Relaxed structures: Cs2Cd2SPo2

Films of Cs2Cd2SPo2 with (010) faces were cut to different thicknesses. Each has the bulk's composition, and bare surfaces. Indices refer to the conventional cell of the ordered crystal (C2/m). The in-plane lattice was held at the bulk's, and all atoms relaxed.

The (010) surface of Cs2Cd2SPo2 (C2/m), 4.7 Å film, relaxed in HSE06:
14
Lattice="12.8923 -0.0484 0 -0.9109 9.1684 0 0 0 15.3555" pbc="T T F"
S 5.991 4.56 6.11
Po 3.927 0.474 6.569
Po 8.055 8.646 6.569
Cs 11.684 2.263 6.869
Cd 4.039 3.339 6.897
Cd 7.943 5.781 6.897
Cs 0.297 6.857 6.869
Cd 1.952 1.221 8.459
Cs 7.199 2.249 8.487
Cs 4.782 6.871 8.487
Cd 10.029 7.899 8.459
Po 2.064 4.086 8.787
Po 9.918 5.034 8.787
S 0 0 9.245

The (010) surface of Cs2Cd2SPo2 (C2/m), 4.7 Å film, relaxed in PBEsol:
14
Lattice="12.5496 0.0012 0 -0.8521 9.0086 0 0 0 15.3555" pbc="T T F"
S 5.849 4.505 6.053
Po 3.847 0.473 6.517
Po 7.851 8.536 6.517
Cs 11.394 2.261 6.879
Cd 3.93 3.316 6.921
Cd 7.767 5.694 6.921
Cs 0.304 6.749 6.879
Cd 1.919 1.189 8.435
Cd 9.779 7.821 8.435
Cs 7.004 2.245 8.476
Cs 4.693 6.765 8.476
Po 2.002 4.032 8.838
Po 9.696 4.978 8.838
S 0 0 9.302

The (010) surface of Cs2Cd2SPo2 (C2/m), 4.7 Å film, relaxed in r2SCAN:
14
Lattice="12.8246 -0.0379 0 -0.8988 9.1259 0 0 0 15.3555" pbc="T T F"
S 5.963 4.544 6.081
Po 3.896 0.471 6.531
Po 8.029 8.617 6.531
Cs 11.651 2.27 6.841
Cs 0.274 6.818 6.841
Cd 4.017 3.335 6.904
Cd 7.909 5.752 6.904
Cd 1.946 1.208 8.451
Cs 7.136 2.236 8.515
Cs 4.79 6.852 8.515
Cd 9.98 7.879 8.451
Po 2.066 4.073 8.825
Po 9.859 5.015 8.825
S 0 0 9.274

The (010) surface of Cs2Cd2SPo2 (C2/m), 7.1 Å film, relaxed in HSE06:
21
Lattice="12.8923 -0.0484 0 -0.9109 9.1684 0 0 0 17.711" pbc="T T F"
Po 3.491 0.704 6.235
Po 8.49 8.416 6.235
Cs 12.333 2.106 6.405
Cs -0.351 7.015 6.405
S 5.991 4.56 6.487
Cd 3.968 3.373 7.068
Cd 8.013 5.747 7.068
S 0 0 8.855
Cd 2.398 0.791 8.855
Cs 7.281 2.021 8.855
Po 1.86 4.383 8.855
Po 10.122 4.737 8.855
Cs 4.701 7.099 8.855
Cd 9.584 8.329 8.855
Cd 3.968 3.373 10.643
Cd 8.013 5.747 10.643
S 5.991 4.56 11.224
Cs 12.333 2.106 11.306
Cs -0.351 7.015 11.306
Po 3.491 0.704 11.476
Po 8.49 8.416 11.476

The (010) surface of Cs2Cd2SPo2 (C2/m), 7.1 Å film, relaxed in PBEsol:
21
Lattice="12.5496 0.0012 0 -0.8521 9.0086 0 0 0 17.711" pbc="T T F"
Po 3.436 0.686 6.245
Po 8.262 8.323 6.245
Cs 12.009 2.095 6.42
Cs -0.312 6.914 6.42
S 5.849 4.505 6.505
Cd 3.868 3.316 7.166
Cd 7.83 5.693 7.166
S 0 0 8.855
Cd 2.366 0.816 8.855
Cs 7.137 2.021 8.855
Po 1.705 4.308 8.855
Po 9.993 4.701 8.855
Cs 4.561 6.989 8.855
Cd 9.332 8.193 8.855
Cd 3.868 3.316 10.545
Cd 7.83 5.693 10.545
S 5.849 4.505 11.206
Cs 12.009 2.095 11.291
Cs -0.312 6.914 11.291
Po 3.436 0.686 11.466
Po 8.262 8.323 11.466

The (010) surface of Cs2Cd2SPo2 (C2/m), 7.1 Å film, relaxed in r2SCAN:
21
Lattice="12.8246 -0.0379 0 -0.8988 9.1259 0 0 0 17.711" pbc="T T F"
Po 3.5 0.711 6.238
Po 8.426 8.377 6.238
Cs 12.272 2.124 6.392
Cs -0.346 6.964 6.392
S 5.963 4.544 6.499
Cd 3.937 3.376 7.125
Cd 7.989 5.712 7.125
S 0 0 8.855
Cd 2.408 0.744 8.855
Cs 7.201 1.983 8.855
Po 1.814 4.433 8.855
Po 10.112 4.655 8.855
Cs 4.725 7.105 8.855
Cd 9.518 8.344 8.855
Cd 3.937 3.376 10.586
Cd 7.989 5.712 10.586
S 5.963 4.544 11.212
Cs 12.272 2.124 11.319
Cs -0.346 6.964 11.319
Po 3.5 0.711 11.473
Po 8.426 8.377 11.473

The (010) surface of Cs2Cd2SPo2 (C2/m), 9.4 Å film, relaxed in HSE06:
28
Lattice="12.8923 -0.0484 0 -0.9109 9.1684 0 0 0 20.0664" pbc="T T F"
S 5.991 4.56 6.072
Po 3.418 0.676 6.357
Po 8.563 8.444 6.357
Cs 12.195 2.041 6.756
Cs -0.214 7.079 6.756
Cd 4.047 3.397 6.95
Cd 7.935 5.723 6.95
Cs 7.225 2.048 8.376
Cs 4.756 7.072 8.376
Po 1.949 4.165 8.819
Po 10.032 4.955 8.819
Cd 2.255 0.985 8.962
Cd 9.726 8.135 8.962
S 0 0 9.485
S 5.991 4.56 10.581
Cd 3.735 3.575 11.104
Cd 8.246 5.545 11.104
Po 4.041 0.395 11.247
Po 7.94 8.725 11.247
Cs 11.658 2.463 11.69
Cs 0.324 6.657 11.69
Cd 1.944 1.163 13.116
Cd 10.037 7.957 13.116
Cs 6.688 2.47 13.31
Cs 5.294 6.65 13.31
Po 2.573 3.884 13.71
Po 9.409 5.236 13.71
S 0 0 13.995

The (010) surface of Cs2Cd2SPo2 (C2/m), 9.4 Å film, relaxed in PBEsol:
28
Lattice="12.5496 0.0012 0 -0.8521 9.0086 0 0 0 20.0664" pbc="T T F"
S 5.849 4.505 6.088
Po 3.307 0.691 6.37
Po 8.391 8.318 6.37
Cs 11.879 2.027 6.825
Cs -0.181 6.982 6.825
Cd 3.929 3.38 7.031
Cd 7.768 5.629 7.031
Cs 7.059 2.037 8.353
Cs 4.638 6.973 8.353
Po 1.832 4.127 8.869
Po 9.865 4.882 8.869
Cd 2.202 1.003 8.981
Cd 9.495 8.007 8.981
S 0 0 9.594
S 5.849 4.505 10.473
Cd 3.646 3.502 11.085
Cd 8.051 5.508 11.085
Po 4.017 0.378 11.197
Po 7.681 8.632 11.197
Cs 11.339 2.469 11.714
Cs 0.359 6.54 11.714
Cd 1.92 1.124 13.035
Cd 9.778 7.885 13.035
Cs 6.52 2.479 13.241
Cs 5.178 6.531 13.241
Po 2.542 3.813 13.696
Po 9.155 5.196 13.696
S 0 0 13.978

The (010) surface of Cs2Cd2SPo2 (C2/m), 9.4 Å film, relaxed in r2SCAN:
28
Lattice="12.8246 -0.0379 0 -0.8988 9.1259 0 0 0 20.0664" pbc="T T F"
S 5.963 4.544 6.08
Po 3.402 0.68 6.337
Po 8.523 8.408 6.337
Cs 12.127 2.049 6.742
Cs -0.201 7.039 6.742
Cd 4.022 3.392 6.983
Cd 7.903 5.696 6.983
Cs 7.177 2.031 8.373
Cs 4.749 7.057 8.373
Po 1.92 4.168 8.843
Po 10.006 4.92 8.843
Cd 2.246 0.986 8.95
Cd 9.68 8.102 8.95
S 0 0 9.502
S 5.963 4.544 10.565
Cd 3.717 3.558 11.116
Cd 8.209 5.53 11.116
Po 4.043 0.376 11.223
Po 7.883 8.712 11.223
Cs 11.61 2.475 11.693
Cs 0.315 6.613 11.693
Cd 1.94 1.152 13.083
Cd 9.985 7.936 13.083
Cs 6.661 2.457 13.324
Cs 5.265 6.631 13.324
Po 2.56 3.864 13.729
Po 9.365 5.224 13.729
S 0 0 13.986

The (010) surface of Cs2Cd2SPo2 (C2/m), 11.8 Å film, relaxed in HSE06:
35
Lattice="12.8923 -0.0484 0 -0.9109 9.1684 0 0 0 22.4219" pbc="T T F"
S 5.991 4.56 6.201
Po 3.553 0.6 6.288
Po 8.428 8.52 6.288
Cs 12.207 2.093 6.473
Cs -0.226 7.027 6.473
Cd 4.041 3.319 6.92
Cd 7.94 5.801 6.92
Cs 7.146 2.147 8.67
Cs 4.835 6.973 8.67
Cd 2.316 0.995 8.847
Po 1.994 4.16 8.829
Po 9.987 4.96 8.829
Cd 9.665 8.125 8.847
S 0 0 8.919
Po 3.993 0.56 11.211
Cs 11.969 2.284 11.211
Cd 3.717 3.55 11.211
S 5.991 4.56 11.211
Cd 8.264 5.57 11.211
Cs 0.013 6.836 11.211
Po 7.988 8.56 11.211
S 0 0 13.503
Cd 2.316 0.995 13.575
Po 1.994 4.16 13.593
Po 9.987 4.96 13.593
Cd 9.665 8.125 13.575
Cs 7.146 2.147 13.752
Cs 4.835 6.973 13.752
Cd 4.041 3.319 15.502
Cd 7.94 5.801 15.502
Cs 12.207 2.093 15.949
Cs -0.226 7.027 15.949
Po 3.553 0.6 16.134
Po 8.428 8.52 16.134
S 5.991 4.56 16.221

The (010) surface of Cs2Cd2SPo2 (C2/m), 11.8 Å film, relaxed in PBEsol:
35
Lattice="12.5496 0.0012 0 -0.8521 9.0086 0 0 0 22.4219" pbc="T T F"
S 5.849 4.505 6.209
Po 3.491 0.574 6.328
Po 8.207 8.436 6.328
Cs 11.895 2.097 6.529
Cs -0.198 6.913 6.529
Cd 3.935 3.274 6.986
Cd 7.763 5.735 6.986
Cs 6.97 2.157 8.7
Cs 4.728 6.852 8.7
Cd 2.291 0.999 8.88
Po 1.891 4.106 8.864
Po 9.806 4.903 8.864
Cd 9.406 8.01 8.88
S 0 0 8.954
Po 3.966 0.535 11.211
Cs 11.656 2.273 11.211
Cd 3.601 3.487 11.211
S 5.849 4.505 11.211
Cd 8.097 5.523 11.211
Cs 0.041 6.736 11.211
Po 7.731 8.475 11.211
S 0 0 13.468
Cd 2.291 0.999 13.542
Cd 9.406 8.01 13.542
Po 1.891 4.106 13.558
Po 9.806 4.903 13.558
Cs 6.97 2.157 13.722
Cs 4.728 6.852 13.722
Cd 3.935 3.274 15.436
Cd 7.763 5.735 15.436
Cs 11.895 2.097 15.893
Cs -0.198 6.913 15.893
Po 3.491 0.574 16.094
Po 8.207 8.436 16.094
S 5.849 4.505 16.213

The (010) surface of Cs2Cd2SPo2 (C2/m), 11.8 Å film, relaxed in r2SCAN:
35
Lattice="12.8246 -0.0379 0 -0.8988 9.1259 0 0 0 22.4219" pbc="T T F"
S 5.963 4.544 6.193
Po 3.561 0.583 6.281
Po 8.364 8.504 6.281
Cs 12.127 2.111 6.452
Cs -0.202 6.977 6.452
Cd 4.025 3.3 6.938
Cd 7.901 5.788 6.938
Cs 7.101 2.137 8.679
Cs 4.825 6.951 8.679
Cd 2.312 0.992 8.836
Po 1.968 4.159 8.827
Po 9.958 4.929 8.827
Cd 9.614 8.096 8.836
S 0 0 8.915
Po 3.981 0.548 11.211
Cs 11.91 2.292 11.211
Cd 3.684 3.538 11.211
S 5.963 4.544 11.211
Cd 8.241 5.55 11.211
Cs 0.015 6.796 11.211
Po 7.945 8.54 11.211
S 0 0 13.506
Cd 2.312 0.992 13.586
Po 1.968 4.159 13.595
Po 9.958 4.929 13.595
Cd 9.614 8.096 13.586
Cs 7.101 2.137 13.743
Cs 4.825 6.951 13.743
Cd 4.025 3.3 15.484
Cd 7.901 5.788 15.484
Cs 12.127 2.111 15.97
Cs -0.202 6.977 15.97
Po 3.561 0.583 16.141
Po 8.364 8.504 16.141
S 5.963 4.544 16.228
